Relaxed structures: MgZn2In2Se6

Biaxial strain was applied to MgZn2In2Se6 in the (100) plane. Positive strain is tensile. Indices refer to the conventional cell of the ordered crystal (P1). The atoms and the rest of the lattice relaxed, so that the only stress is the imposed one.

MgZn2In2Se6 (P1), relaxed in HSE06:
11
Lattice="4.6634 2.3957 5.9058 7.8304 -0.0026 -0.0138 4.6387 6.3647 -0.0079" pbc="T T T"
Se 0.868 0.396 0.19
Se 9.179 6.22 1.227
Mg 6.876 0.772 1.87
Se 6.345 3.327 2.18
In 8.59 4.413 2.98
Se 10.426 2.575 3.064
Zn 12.466 3.639 4.031
Se 12.116 6.137 4.199
In 14.35 7.32 4.958
Se 8.28 5.459 5.332
Zn 10.328 6.777 5.855

MgZn2In2Se6 (P1), -2% biaxial strain in the (100) plane, relaxed in HSE06:
11
Lattice="4.5806 2.3498 6.013 7.6747 -0.0027 -0.0008 4.5463 6.2378 0.0018" pbc="T T T"
Se 0.872 0.42 0.172
Se 8.996 6.12 1.265
Mg 6.777 0.769 1.914
Se 6.206 3.286 2.221
In 8.436 4.343 3.047
Se 10.228 2.473 3.134
Zn 12.222 3.56 4.12
Se 11.854 6.031 4.277
In 14.065 7.177 5.102
Se 8.118 5.294 5.436
Zn 10.122 6.635 5.98

MgZn2In2Se6 (P1), -2% biaxial strain in the (100) plane, relaxed in PBEsol:
11
Lattice="4.5376 2.3195 5.9493 7.5803 0.0001 0.0151 4.4927 6.1542 0.0113" pbc="T T T"
Se 0.933 0.435 0.149
Se 8.847 6.111 1.267
Mg 6.718 0.76 1.884
Se 6.13 3.261 2.202
In 8.358 4.304 3.046
Se 10.129 2.405 3.062
Zn 12.07 3.493 4.086
Se 11.69 5.927 4.251
In 13.89 7.079 5.078
Se 8.023 5.188 5.464
Zn 9.996 6.549 5.936

MgZn2In2Se6 (P1), -2% biaxial strain in the (100) plane, relaxed in r2SCAN:
11
Lattice="4.5765 2.3483 6.002 7.6496 0.0036 0.0107 4.5365 6.2184 0.0122" pbc="T T T"
Se 0.878 0.419 0.157
Se 8.968 6.124 1.281
Mg 6.762 0.777 1.916
Se 6.187 3.289 2.221
Se 10.213 2.466 3.127
In 8.419 4.34 3.061
Zn 12.187 3.552 4.12
Se 11.818 6.01 4.285
In 14.028 7.162 5.115
Se 8.11 5.277 5.461
Zn 10.1 6.622 5.98

MgZn2In2Se6 (P1), -1% biaxial strain in the (100) plane, relaxed in HSE06:
11
Lattice="4.6233 2.3733 5.9592 7.753 -0.0027 -0.0059 4.5927 6.3015 -0.0017" pbc="T T T"
Se 0.871 0.408 0.182
Se 9.088 6.171 1.247
Mg 6.827 0.771 1.892
Se 6.276 3.306 2.201
In 8.514 4.378 3.014
Se 10.329 2.525 3.1
Zn 12.346 3.6 4.078
Se 11.986 6.084 4.24
In 14.209 7.249 5.032
Se 8.2 5.377 5.385
Zn 10.226 6.707 5.919

MgZn2In2Se6 (P1), -1% biaxial strain in the (100) plane, relaxed in PBEsol:
11
Lattice="4.5794 2.3428 5.8925 7.6576 0.0001 0.0099 4.5385 6.2169 0.0079" pbc="T T T"
Se 0.932 0.423 0.162
Se 8.933 6.162 1.248
Mg 6.762 0.762 1.862
Se 6.199 3.28 2.182
Se 10.232 2.458 3.024
In 8.435 4.337 3.011
Zn 12.192 3.534 4.043
Se 11.822 5.979 4.212
In 14.034 7.15 5.005
Se 8.105 5.269 5.412
Zn 10.1 6.62 5.87

MgZn2In2Se6 (P1), -1% biaxial strain in the (100) plane, relaxed in r2SCAN:
11
Lattice="4.6186 2.3715 5.9463 7.7276 0.0036 0.0052 4.5828 6.2818 0.0082" pbc="T T T"
Se 0.879 0.407 0.169
Se 9.057 6.176 1.262
Mg 6.81 0.778 1.893
Se 6.257 3.308 2.201
In 8.496 4.374 3.026
Se 10.315 2.518 3.091
Zn 12.31 3.592 4.077
Se 11.949 6.063 4.246
In 14.17 7.233 5.042
Se 8.192 5.359 5.407
Zn 10.203 6.693 5.916

MgZn2In2Se6 (P1), +1% biaxial strain in the (100) plane, relaxed in HSE06:
11
Lattice="4.7021 2.4173 5.8518 7.9096 -0.0027 -0.0254 4.6855 6.4288 -0.0175" pbc="T T T"
Se 0.862 0.384 0.199
Se 9.273 6.267 1.2
Mg 6.927 0.773 1.845
Se 6.413 3.349 2.156
In 8.667 4.448 2.941
Se 10.523 2.624 3.024
Zn 12.588 3.678 3.979
Se 12.245 6.19 4.153
In 14.492 7.39 4.877
Se 8.361 5.541 5.272
Zn 10.43 6.847 5.789

MgZn2In2Se6 (P1), +1% biaxial strain in the (100) plane, relaxed in PBEsol:
11
Lattice="4.654 2.3851 5.7769 7.8123 0.0001 -0.0132 4.6302 6.3425 -0.011" pbc="T T T"
Se 0.923 0.4 0.187
Se 9.108 6.258 1.192
Mg 6.852 0.765 1.809
Se 6.331 3.32 2.133
Se 10.427 2.558 2.936
In 8.584 4.404 2.926
Zn 12.431 3.612 3.938
Se 12.077 6.081 4.115
In 14.314 7.289 4.835
Se 8.264 5.431 5.289
Zn 10.301 6.757 5.728

MgZn2In2Se6 (P1), +1% biaxial strain in the (100) plane, relaxed in r2SCAN:
11
Lattice="4.695 2.4147 5.8339 7.8838 0.0037 -0.0168 4.6754 6.4087 -0.0095" pbc="T T T"
Se 0.871 0.383 0.19
Se 9.237 6.276 1.208
Mg 6.906 0.781 1.843
Se 6.392 3.35 2.154
In 8.649 4.443 2.944
Se 10.51 2.618 3.007
Zn 12.551 3.67 3.974
Se 12.205 6.167 4.154
In 14.453 7.373 4.877
Se 8.351 5.521 5.288
Zn 10.404 6.832 5.78

MgZn2In2Se6 (P1), +2% biaxial strain in the (100) plane, relaxed in HSE06:
11
Lattice="4.7389 2.4382 5.7985 7.988 -0.0028 -0.0393 4.7319 6.4924 -0.029" pbc="T T T"
Se 0.855 0.371 0.206
Se 9.367 6.314 1.172
Mg 11.709 7.266 1.791
Se 6.48 3.372 2.131
In 8.743 4.483 2.9
Se 10.616 2.672 2.984
Zn 12.707 3.716 3.924
Se 12.372 6.243 4.105
In 14.632 7.46 4.793
Se 8.44 5.623 5.211
Zn 10.529 6.915 5.721

MgZn2In2Se6 (P1), +2% biaxial strain in the (100) plane, relaxed in PBEsol:
11
Lattice="4.6881 2.4049 5.7193 7.8897 0.0001 -0.0296 4.676 6.4053 -0.0251" pbc="T T T"
Se 0.916 0.387 0.198
Se 9.198 6.304 1.157
Mg 6.899 0.766 1.781
Se 6.394 3.34 2.106
Se 10.521 2.605 2.888
In 8.658 4.437 2.878
Zn 12.547 3.65 3.878
Se 12.201 6.132 4.061
In 14.451 7.357 4.743
Se 8.342 5.511 5.222
Zn 10.399 6.824 5.653

MgZn2In2Se6 (P1), +2% biaxial strain in the (100) plane, relaxed in r2SCAN:
11
Lattice="4.7304 2.4352 5.7779 7.9618 0.0037 -0.0322 4.7217 6.4722 -0.0224" pbc="T T T"
Se 0.865 0.371 0.2
Se 9.328 6.323 1.175
Mg 6.955 0.781 1.816
Se 6.457 3.371 2.128
In 8.724 4.478 2.899
Se 10.604 2.665 2.963
Zn 12.669 3.708 3.917
Se 12.33 6.219 4.102
In 14.591 7.443 4.788
Se 8.429 5.602 5.223
Zn 10.502 6.9 5.709

MgZn2In2Se6 (P1), +2% biaxial strain in the (100) plane, other dimensions held, relaxed in HSE06:
11
Lattice="4.7572 2.4436 5.906 7.9879 -0.0028 -0.0143 4.7319 6.4924 -0.0083" pbc="T T T"
Se 0.841 0.371 0.192
Se 9.389 6.297 1.231
Mg 11.727 7.269 1.87
Se 6.48 3.382 2.183
In 8.745 4.485 2.975
Se 10.623 2.675 3.096
Zn 12.718 3.723 4.033
Se 12.387 6.259 4.211
In 14.647 7.467 4.938
Se 8.46 5.623 5.298
Zn 10.546 6.916 5.845

MgZn2In2Se6 (P1), +2% biaxial strain in the (100) plane, other dimensions held, relaxed in PBEsol:
11
Lattice="4.7102 2.4117 5.8342 7.8897 0.0001 0.0002 4.676 6.4053 0" pbc="T T T"
Se 0.9 0.386 0.181
Se 9.221 6.289 1.225
Mg 6.918 0.769 1.847
Se 6.394 3.352 2.161
Se 10.529 2.61 3.01
In 8.66 4.44 2.963
Zn 12.562 3.659 3.996
Se 12.221 6.15 4.179
In 14.471 7.366 4.903
Se 8.364 5.51 5.321
Zn 10.419 6.824 5.79

MgZn2In2Se6 (P1), +2% biaxial strain in the (100) plane, other dimensions held, relaxed in r2SCAN:
11
Lattice="4.7511 2.4413 5.8901 7.9618 0.0037 -0.0041 4.7217 6.4722 0.001" pbc="T T T"
Se 0.851 0.371 0.184
Se 9.351 6.308 1.241
Mg 6.974 0.785 1.877
Se 6.457 3.382 2.182
In 8.727 4.481 2.981
Se 10.611 2.668 3.081
Zn 12.682 3.716 4.031
Se 12.348 6.236 4.215
In 14.609 7.45 4.943
Se 8.45 5.601 5.318
Zn 10.522 6.901 5.84
